Relaxed structures: Co4ZnSi3

In Co4ZnSi3, a fraction x of the Zn atoms was replaced by Cd. Every composition used one cell of 16 atoms with 2 of these sites, and the atoms and the lattice relaxed.

Co4ZnSi3 (R3), spin-polarized, relaxed in PBEsol (VASP):
{"group": "R3", "cell": {"a": 6.209, "c": 7.829}, "sites": [["Co", "3a", 0, 0, 0.0008], ["Co", "9b", 0.0906, 0.4097, 0.2039], ["Si", "9b", 0.0438, 0.7672, 0.7655], ["Zn", "3a", 0, 0, 0.3058]]}

Co4CdSi3 (R3), spin-polarized, relaxed in PBEsol (VASP):
{"group": "R3", "cell": {"a": 6.304, "c": 8.197}, "sites": [["Cd", "3a", 0, 0, 0.3006], ["Co", "3a", 0, 0, 0.9929], ["Co", "9b", 0.0891, 0.422, 0.208], ["Si", "9b", 0.049, 0.7768, 0.7658]]}
